Relaxed structures: amorphous Hf60Al26La14 oxide

A learned potential made each cell by melting and quenching, and DFT then relaxed it at 0 K.

A cell of the glass, with its volume free (Al9Hf21La5O63), relaxed in r2SCAN+rVV10:
98
Lattice="10.7174 0 0 0 10.7174 0 0 0 10.7174" pbc="T T T"
O 4.837 2.482 0.001
La 2.294 2.117 0.144
O 2.916 4.56 0.277
Hf 5.048 4.552 0.36
O 4.918 8.923 0.386
O 0.699 6.215 0.64
Hf 8.811 3.093 0.688
O 6.711 0.919 0.776
O 1.638 10.514 0.79
O 9.987 9.302 1.111
O 9.331 1.042 1.223
Al 2.411 6.13 1.194
Al 9.824 5.862 1.338
O 8.309 6.914 1.279
O 4.934 6.284 1.406
Hf 6.272 7.721 1.425
O 2.448 7.971 1.616
O 7.611 9.499 1.625
Hf 3.528 9.689 1.681
O 3.754 0.96 1.767
Hf 0.278 0.174 2.175
Hf 5.417 1.93 2.186
O 9.643 4.266 2.155
Al 7.789 0.542 2.261
O 5.018 3.853 2.269
O 7.529 2.638 2.388
O 1.281 1.919 2.546
Hf 8.995 8.315 2.75
O 2.276 5.671 2.973
O 10.279 6.781 2.985
O 4.917 8.86 2.974
O 6.39 0.49 3.377
O 2.38 10.176 3.398
O 7.026 7.399 3.544
O 9.046 1.028 3.611
O 10.613 9.452 3.576
La 1.746 7.958 3.94
Al 8.147 2.523 4.027
Hf 2.468 1.334 4.119
O 4.388 2.116 4.108
La 3.904 4.502 4.2
La 0.12 4.741 4.195
O 8.213 9.453 4.315
Hf 6.18 9.501 4.448
O 1.91 3.266 5.105
O 9.203 3.404 5.094
Hf 9.705 10.602 5.205
O 0.758 0.898 5.27
O 6.944 2.471 5.313
Hf 7.11 6.566 5.428
O 5.278 5.803 5.451
O 9.058 6.191 5.666
O 1.081 6.589 5.777
O 5.303 10.463 5.937
O 3.224 1.107 6.134
O 2.94 8.649 6.091
O 6.867 8.335 6.207
Hf 5.25 1.849 6.3
O 10.145 9.056 6.466
O 4.379 3.625 6.556
O 8.809 0.751 6.703
Hf 1.713 2.3 6.916
Hf 8.455 2.676 6.909
Al 2.263 7.272 6.952
Hf 10.166 7.039 7.109
Al 4.933 5.211 7.24
O 10.543 2.736 7.426
Hf 3.553 10.116 7.447
O 3.287 5.986 7.474
O 6.6 6.001 7.534
O 1.59 0.401 7.825
O 6.614 2.497 7.816
Al 0.365 9.869 7.772
O 1.118 8.231 7.969
O 8.76 4.388 8.055
O 4.857 8.477 8.143
O 4.714 0.883 8.273
O 0.545 5.845 8.343
Hf 6.826 8.347 8.256
O 8.694 7.329 8.513
O 2.042 3.581 8.606
Hf 10.635 4.082 8.967
O 4.764 4.821 9.056
Al 2.961 5.189 9.116
O 10.114 9.979 9.206
O 7.084 10.111 9.19
Hf 7.691 5.594 9.323
O 2.958 9.512 9.372
Hf 6.203 1.471 9.525
O 8.34 1.745 9.693
Al 4.092 8.203 9.711
O 3.02 6.816 10.025
O 6.485 7.187 9.988
O 9.35 4.997 10.418
La 0.939 8.355 10.38
Hf 8.68 10.506 10.41
O 0.061 2.855 10.579
O 7.03 4.126 10.648

A cell of the glass, with its volume free (Al9Hf21La5O63), relaxed in r2SCAN+rVV10:
98
Lattice="10.6286 0 0 0 10.6286 0 0 0 10.6286" pbc="T T T"
O 7.297 6.421 0.023
O 3.625 10.259 0.235
Hf 1.946 3.147 0.349
O 6.812 3.565 0.339
La 2.675 6.465 0.427
O 4.864 7.579 0.631
O 0.925 8.126 0.791
O 7.918 1.024 1.016
Hf 8.405 4.981 1.149
O 0.245 2.49 1.264
O 3.369 4.302 1.328
O 5.161 1.93 1.383
O 8.204 8.618 1.45
O 1.255 10.486 1.746
Al 6.826 2.546 1.837
Hf 6.446 7.615 1.799
O 2.71 1.854 2.027
O 10.01 5.818 2.004
Hf 4.209 0.171 2.109
O 8.493 3.276 2.243
O 5.94 9.674 2.274
Hf 1.26 8.737 2.638
Hf 8.001 10.284 2.563
O 7.554 6.075 2.745
O 5.868 3.944 2.838
O 2.309 6.93 2.846
Hf 0.828 1.597 3.031
Hf 3.965 3.181 3.012
O 7.167 1.5 3.318
O 9.691 0.557 3.447
O 3.247 9.255 3.353
O 5.458 7.067 3.555
O 10.243 8.432 3.59
Hf 9.44 6.639 3.715
O 2.256 3.952 3.805
O 4.534 1.214 3.888
Al 8.737 2.475 3.919
Al 1.851 5.635 4.019
Al 3.844 7.626 4.028
O 10.407 2.899 4.243
Hf 6.361 5.121 4.471
O 7.956 9.447 4.45
O 1.914 1.294 4.655
O 0.263 5.772 4.782
O 7.689 3.654 4.922
O 3.286 6.148 4.897
Hf 6.176 1.749 5.063
O 4.906 3.488 5.062
O 7.978 6.316 5.21
O 8.333 1.439 5.501
O 4.304 8.276 5.689
Hf 9.491 10.296 5.66
La 3.241 10.454 5.85
La 1.383 3.145 6.008
La 6.692 8.344 6.03
O 0.86 9.803 5.977
O 5.875 0.073 6.105
O 5.575 5.547 6.444
O 9.716 7.977 6.359
Hf 3.622 6.608 6.866
O 10.331 1.408 6.961
O 6.466 2.43 7.007
Hf 9.199 6.092 6.992
O 1.887 7.353 7.037
O 3.573 1.974 7.108
Hf 8.561 2.82 7.074
Al 0.618 8.46 7.102
Hf 4.71 3.66 7.166
O 2.996 4.689 7.153
O 10.19 4.207 7.25
O 8.25 10.001 7.256
O 7.795 4.662 7.757
O 7.676 7.218 7.905
Hf 6.617 0.44 8.078
O 4.455 10.224 8.127
O 4.976 7.168 8.431
Al 0.383 1.078 8.547
O 2.031 0.474 8.73
O 0.306 9.097 8.697
Al 3.712 1.143 8.767
O 8.274 1.773 8.759
Hf 6.531 5.811 8.836
O 10.078 6.319 8.764
O 5.157 4.324 9.069
Al 10.62 4.59 9.081
O 0.524 2.723 9.236
O 5.473 1.568 9.262
O 6.657 9.508 9.43
O 2.758 8.263 9.539
La 8.873 8.502 9.589
Hf 4.692 8.864 9.621
O 3.416 2.502 9.889
O 10.3 0.39 10.067
O 1.432 4.886 10.084
O 9.306 4.139 10.199
Al 5.211 2.938 10.343
Hf 1.544 9.729 10.27
Hf 9.254 2.087 10.621

A cell of the glass, with its volume free (Al9Hf21La5O63), relaxed in r2SCAN+rVV10:
98
Lattice="10.7574 0 0 0 10.7574 0 0 0 10.7574" pbc="T T T"
O 0.405 3.32 0.165
La 2.22 6.292 0.228
O 3.497 8.486 0.4
O 0.941 0.907 0.488
Hf 2.04 9.898 0.619
O 5.79 6.953 0.665
O 8.684 7.997 0.734
O 6.529 9.769 0.699
O 3.516 1.854 0.876
O 0.803 8.415 0.883
O 6.137 1.735 1.06
Hf 4.787 3.664 1.118
O 9.441 10.353 1.162
Hf 7.75 6.248 1.278
O 9.41 5.182 1.554
Al 10.025 8.69 1.638
O 9.034 2.08 1.835
O 3.751 5.331 1.91
Al 6.297 0.226 1.988
O 6.398 4.736 1.993
Al 9.08 0.543 2.647
O 2.433 10.413 2.591
Hf 5.107 6.67 2.651
Hf 3.117 1.603 2.837
O 4.875 0.23 2.989
La 10.393 3.657 3.02
O 7.05 7.252 3.012
O 4.631 3.024 3.135
O 7.593 10.548 3.131
O 1.035 5.943 3.237
O 1.861 3.009 3.276
O 3.758 7.875 3.445
O 9.981 8.549 3.36
O 10.377 0.746 3.744
Hf 6.451 3.954 3.994
O 8.366 4.612 4
O 5.185 5.487 4.308
Hf 3.396 9.596 4.264
La 2.909 4.783 4.428
O 6.696 1.914 4.479
Hf 0.536 7.343 4.486
Al 5.312 0.809 4.704
La 7.815 8.617 4.714
O 3.468 1.033 4.816
O 1.494 9.226 4.893
O 5.346 9.789 5.073
Hf 0.216 0.02 5.418
O 10.558 3.757 5.384
O 9.607 6.849 5.423
O 1.902 6.467 5.769
Hf 8.975 4.977 5.917
O 6.978 3.994 5.984
O 9.404 1.331 6.315
O 1.304 1.399 6.324
Hf 7.411 2.021 6.42
O 5.321 1.149 6.516
O 6.343 7.974 6.47
O 3.747 3.533 6.559
O 9.929 9.506 6.575
O 3.343 10.099 6.869
Hf 3.281 1.593 6.967
O 7.374 10.611 7.028
Hf 0.081 2.926 7.242
Hf 5.459 9.715 7.185
O 8.864 3.503 7.444
O 0.13 5.17 7.509
O 8.038 5.989 7.525
Al 1.597 6.223 7.479
Al 6.531 6.915 7.818
Hf 9.132 10.728 7.999
O 1.392 7.877 8.164
Al 2.686 9.097 8.236
O 6.809 2.39 8.279
O 1.872 2.9 8.27
O 5.685 5.439 8.267
O 4.313 8.294 8.423
Hf 4.104 4.183 8.518
O 2.848 5.681 8.55
O 10.38 1.429 8.742
La 9.729 7.24 8.749
Hf 7.465 4.299 8.805
O 4.058 2.004 8.898
O 6.954 8.105 9.088
O 5.398 10.442 9.161
O 9.481 9.391 9.419
O 2.326 10.362 9.432
Hf 5.995 1.45 9.819
O 8.013 0.575 9.89
O 8.792 3.308 10.093
O 5.755 3.682 10.072
O 8.229 5.684 10.101
Hf 2.094 2.284 10.185
O 0.183 5.934 10.176
Hf 5.317 8.575 10.233
O 3.203 4.046 10.479
Hf 9.761 1.623 10.743
Al 9.867 4.638 10.688
Al 8.203 9.622 10.692

A cell of the glass, with its volume free (Al9Hf21La5O63), relaxed in r2SCAN+rVV10:
98
Lattice="10.796 0 0 0 10.796 0 0 0 10.796" pbc="T T T"
Hf 7.396 0.341 0.016
O 2.66 7.129 0.073
Hf 8.896 5.258 0.165
O 5.389 7.441 0.258
O 9.417 0.293 0.642
O 1.996 3.154 0.639
O 0.023 8.341 0.619
O 10.732 4.986 0.951
Hf 4.357 6.136 1.415
Hf 1.915 8.371 1.378
O 2.906 10.036 1.369
O 4.365 1.712 1.463
O 8.48 6.858 1.487
Hf 6.837 8.142 1.482
O 8.447 3.958 1.737
O 6.944 0.747 1.924
O 2.469 5.287 1.897
O 0.005 2.117 2.008
Hf 3.068 3.183 2.239
O 4.778 4.284 2.156
Al 9.951 0.569 2.289
Hf 9.849 8.075 2.405
O 8.279 9.293 2.538
La 6.544 2.952 2.627
O 5.963 6.729 2.734
O 5.58 9.375 2.684
Hf 4.075 0.073 2.76
O 3.471 7.476 2.768
O 0.07 9.963 2.834
Hf 10.087 3.756 2.912
O 0.99 7.598 2.998
O 2.67 1.419 3.489
O 8.872 1.144 3.571
O 0.282 5.288 3.766
Hf 7.22 10.648 3.785
Hf 2.275 6.026 3.898
O 5.477 0.961 4.047
O 2.492 3.942 4.076
Hf 5.091 7.865 4.238
O 8.726 4.685 4.543
O 9.476 7.538 4.531
O 3.636 9.649 4.543
O 10.7 2.599 4.617
O 6.943 8.859 4.805
La 1.009 9.305 4.836
O 6.339 3.375 4.934
Al 9.964 5.895 4.968
O 4.034 6.193 4.992
Hf 1.868 2.357 5.166
O 1.554 7.133 5.452
O 9.524 10.005 5.484
Al 8.475 8.589 5.639
O 7.556 0.93 5.653
Hf 9.539 1.234 5.656
Al 7.345 4.563 5.683
Hf 5.68 1.693 6.065
O 0.929 0.638 6.219
O 6.492 6.028 6.17
O 3.587 2.147 6.296
O 4.888 8.158 6.314
Al 4.153 9.74 6.271
O 10.474 5.811 6.642
O 1.484 3.688 6.688
Al 4.662 6.393 6.771
O 5.333 10.762 6.947
O 9.637 2.408 7.318
O 8.268 4.541 7.31
O 8.36 8.083 7.298
Hf 1.295 7.009 7.45
O 0.464 8.818 7.47
O 2.901 9.81 7.477
O 6.208 2.715 7.642
O 4.458 4.724 7.729
Al 1.302 10.413 7.687
Hf 10.586 4.161 7.82
O 3.186 6.943 7.808
Hf 3.147 3.248 7.951
Hf 7.627 6.376 8.01
O 5.705 6.792 8.507
Hf 7.743 2.82 8.793
O 0.698 5.906 9.04
O 8.37 0.924 9.143
O 1.404 3.582 9.103
La 4.561 8.782 9.2
O 0.661 10.791 9.225
O 3.682 1.997 9.319
Al 5.253 5.218 9.275
La 9.636 9.078 9.431
O 8.899 6.7 9.543
O 9.487 3.741 9.632
O 6.964 4.809 9.671
O 5.353 10.654 10.341
La 0.231 1.868 10.417
O 3.966 4.977 10.418
Al 4.823 1.533 10.509
O 6.487 2.25 10.451
O 7.526 9.115 10.578
Hf 1.746 5.082 10.661

A cell of the glass, with its volume free (Al9Hf21La5O63), relaxed in r2SCAN+rVV10:
98
Lattice="10.6961 0 0 0 10.6961 0 0 0 10.6961" pbc="T T T"
O 1.039 7.701 0.177
O 4.732 9.371 0.217
Al 8.22 0.008 0.339
Hf 6.247 7.849 0.301
O 7.806 6.642 0.363
O 0.994 3.126 0.541
Hf 3.057 8.076 0.539
O 9.627 9.49 0.52
O 9.121 4.1 0.561
Hf 5.323 0.727 0.701
O 2.048 10.089 0.705
Hf 4.462 4.668 0.806
O 9.299 1.39 0.911
O 2.824 6.125 1.295
O 5.206 2.574 1.542
La 9.671 7.152 1.799
O 7.029 10.689 1.792
La 7.524 3.423 2.136
O 4.111 0.403 2.343
O 6.216 8.056 2.283
Hf 1.167 3.534 2.421
O 5.766 5.01 2.413
O 3.154 3.902 2.46
O 0.589 5.428 2.463
O 2.97 8.415 2.528
Al 9.865 1.178 2.582
Hf 2.281 10.341 2.704
O 0.177 10.491 2.735
O 10.113 2.818 3.212
Hf 2.162 6.562 3.214
O 1.99 1.73 3.358
Hf 4.057 2.237 3.374
O 8.065 5.767 3.429
Al 7.547 10.293 3.448
Hf 6.026 6.604 3.508
O 0.589 7.804 3.56
O 8.783 8.908 3.616
O 8.55 1.016 3.726
O 4.097 6.532 4.14
Al 10.612 9.371 4.129
O 5.898 1.662 4.264
O 7.725 3.385 4.691
O 1.657 9.92 4.663
O 4.452 3.63 4.828
Al 9.246 2.302 5.016
O 1.939 5.441 5.015
O 6.833 9.852 5.018
O 3.625 0.941 5.085
O 6.947 7.278 5.269
Al 1.806 1.064 5.392
O 10.69 1.272 5.402
Al 6.083 3.173 5.365
Hf 8.266 5.302 5.355
Al 8.327 8.521 5.415
O 9.848 4.035 5.745
Hf 3.831 5.25 5.825
O 9.42 6.902 5.785
O 9.882 9.476 5.789
Hf 5.403 0.36 5.85
O 6.153 5.019 5.965
O 1.937 2.732 6.158
O 8.607 1.569 6.615
Hf 0.955 4.394 6.563
La 2.108 8.55 6.678
O 4.126 9.708 6.803
O 5.857 2.222 6.871
O 4.307 6.92 6.859
O 1.603 0.225 7.08
Hf 6.256 6.944 7.145
Hf 10.23 0.262 7.17
O 7.973 8.405 7.271
O 0.852 6.375 7.434
O 2.897 4.648 7.5
O 7.849 5.829 7.824
Hf 9.73 7.152 7.817
O 6.229 10.62 7.816
Hf 7.359 1.709 8.221
O 10.666 8.927 8.255
La 2.723 2.327 8.447
O 0.589 3.621 8.548
Al 7.409 9.492 8.515
O 8.661 0.1 8.632
O 5.914 8.186 8.731
Hf 4.466 9.703 8.789
O 8.55 3.178 8.9
O 2.75 8.707 9.1
O 0.345 0.891 9.307
O 9.876 6.114 9.499
O 4.265 0.856 9.589
La 1.572 5.513 9.702
Hf 8.051 5.018 9.809
Hf 10.17 2.602 10.077
O 3.314 3.928 10.08
Hf 0.536 9.619 10.143
O 7.36 9.352 10.246
O 6.984 1.247 10.259
O 6.293 4.407 10.488
O 4.653 6.698 10.64

A cell of the glass, with its volume free (Al9Hf21La5O63), relaxed in r2SCAN+rVV10:
98
Lattice="10.714 0 0 0 10.714 0 0 0 10.714" pbc="T T T"
O 5.245 2.102 0.148
Hf 8.304 6.249 0.486
La 4.338 8.914 0.643
O 9.612 7.932 0.823
Hf 9.102 2.843 0.851
O 4.195 4.662 0.999
O 7.352 4.576 1.066
Al 0.414 5.021 1.174
Hf 7.969 9.36 1.202
O 0.456 3.267 1.442
O 6.926 7.591 1.357
Hf 0.474 9.209 1.48
Hf 2.111 1.777 1.604
O 2.255 8.412 1.743
O 6.246 10.212 1.656
O 3.71 0.587 1.76
Hf 5.617 1.414 1.958
O 7.579 2.037 1.983
O 9.574 5.659 2.107
O 0.936 0.365 2.338
O 9.414 10.138 2.315
O 1.423 5.671 2.485
O 4.475 7.114 2.471
Al 4.736 5.05 2.664
O 5.234 3.274 3.005
Al 6.259 7.379 3.068
O 9.726 2.506 3.29
O 2.54 2.756 3.275
Hf 2.603 7.062 3.298
La 7.791 4.062 3.449
O 6.265 5.678 3.407
Al 9.674 6.938 3.365
O 0.336 8.044 3.457
O 8.121 7.788 3.611
Hf 10.147 0.66 3.803
O 5.419 0.891 4.07
O 3.631 5.203 4.098
La 0.794 4.079 4.207
O 5.881 8.583 4.369
Hf 4.047 2.77 4.635
O 9.747 5.76 4.643
O 2.888 8.733 4.589
O 8.406 10.711 4.694
Al 6.953 0.975 5.03
Hf 4.415 9.964 5.027
O 7.066 2.667 5.09
O 0.735 10.359 5.134
O 3.233 0.963 5.342
O 1.829 6.476 5.332
Hf 7.737 8.856 5.363
Hf 0.913 8.369 5.546
O 0.078 1.95 5.619
O 2.448 3.478 5.818
Al 1.57 1.001 6.008
O 9.589 8.056 6.007
O 5.008 3.946 6.139
O 6.38 10.438 6.09
Hf 3.305 5.294 6.314
Al 9.234 5.961 6.321
O 9.175 4.112 6.395
O 7.422 5.971 6.454
Hf 7.045 3.928 6.748
Al 9.719 2.504 6.929
O 4.287 9.64 6.972
O 7.26 8.497 7.317
O 8.038 2.111 7.361
O 4.384 6.677 7.37
O 1.393 8.532 7.465
O 1.843 0.861 7.697
O 10.202 6.172 7.802
Al 5.958 9.695 7.767
O 2.203 5.149 8.049
O 9.714 0.223 8.081
Hf 6.329 6.736 8.315
Hf 3.244 8.473 8.331
O 10.706 2.841 8.367
O 6.759 4.574 8.548
O 6.154 0.494 8.632
La 9.713 8.529 8.662
La 3.939 1.484 8.836
Hf 0.377 4.751 8.828
O 5.404 8.495 9.005
Hf 8.049 1.001 9.104
O 4.288 3.78 9.092
Hf 0.613 0.832 9.279
O 8.075 6.948 9.383
O 3.305 10.029 9.559
Hf 3.432 5.412 9.941
O 3.065 7.375 9.944
O 5.471 6.028 10.036
O 8.104 9.863 10.048
O 7.696 2.709 10.058
O 2.033 1.841 10.309
Hf 5.969 3.931 10.34
O 0.531 9.753 10.258
O 9.739 1.332 10.546
O 9.736 4.75 10.509
O 1.457 5.254 10.49
